Relaxed point defects in Ti5Si (R32)

Each is one defect in a periodic cell, named by the atoms that it adds and removes. Nearby atoms may have rearranged, and its site needn't be the most stable one. Unless it was free, the lattice is the bulk crystal's, which may come from another functional.

One interstitial N atom (NSi12Ti60), relaxed in LDA with the lattice free:
73
Lattice="4.8704 8.4358 0 5.0152 -8.5194 0.0195 0.1196 -16.9406 -13.109" pbc="T T T"
Ti 3.573 -22.778 -13.093
Ti 3.717 -19.55 -13.093
Ti 1.339 -18.668 -13.095
Ti 3.477 -14.387 -13.097
Ti 5.081 -16.948 -11.117
Ti 7.484 -12.751 -11.101
Ti 2.548 -12.645 -11.149
Ti 4.956 -8.641 -11.099
Si 2.65 -18.386 -10.891
Si 7.533 -18.374 -10.898
Si 5.022 -14.122 -10.912
Si 4.961 -5.72 -10.934
Ti 5.107 -19.807 -10.688
Ti 2.539 -15.566 -10.741
Ti 7.507 -15.574 -10.674
Ti 5.041 -11.385 -10.646
Ti 6.064 -18.128 -8.718
Ti 3.588 -17.227 -8.719
Ti 5.561 -15.564 -8.733
Ti 3.542 -13.872 -8.746
Ti 1.077 -12.981 -8.74
Ti 6.026 -13.031 -8.704
Ti 8.017 -11.353 -8.719
Ti 3.07 -11.307 -8.749
Ti 5.999 -9.67 -8.706
Ti 3.504 -8.75 -8.705
Ti 5.502 -7.101 -8.739
Ti 3.498 -5.391 -8.741
Ti 5.008 -11.36 -6.753
Ti 2.499 -7.082 -6.769
Ti 4.943 -2.877 -6.761
Ti 7.448 -7.131 -6.749
Si 2.5 -4.255 -6.554
Si 5.074 -16.988 -6.543
Si 2.568 -12.733 -6.548
Si 5.005 -8.512 -6.548
Ti 5.046 -14.184 -6.335
Ti 7.496 -9.967 -6.328
Ti 2.537 -9.933 -6.343
Ti 4.98 -5.706 -6.348
Ti 5.55 -9.93 -4.392
Ti 8.461 -8.257 -4.356
Ti 3.505 -8.23 -4.39
Ti 5.979 -7.376 -4.358
Ti 1.038 -7.324 -4.377
Ti 3.036 -5.661 -4.378
Ti 7.97 -5.713 -4.357
Ti 1.018 -3.968 -4.379
Ti 5.965 -4.023 -4.35
Ti 3.49 -3.121 -4.364
Ti 5.452 -1.452 -4.393
Ti 3.552 -11.585 -4.347
Ti 7.369 -1.482 -2.451
Ti 5 -5.739 -2.356
Ti 2.509 -1.44 -2.423
Ti 4.913 2.8 -2.409
Si 7.445 -7.154 -2.162
Si 2.502 -7.053 -2.206
Si 5.008 -2.866 -2.184
Si 0.07 -2.818 -2.199
Ti 4.918 -8.619 -1.997
Ti 2.532 -4.228 -1.979
Ti 4.965 -0.049 -1.996
Ti 7.525 -4.271 -1.947
Ti 5.552 -4.338 0.001
Ti 5.979 -1.734 0.011
Ti 3.107 -0.014 -0.003
Ti 7.783 0.106 -0.002
Ti 0.831 1.436 -0.004
Ti 5.831 1.725 -0.004
Ti 5.398 4.226 0.001
Ti 3.543 6.132 -0.004
N 4.634 8.022 -0.004
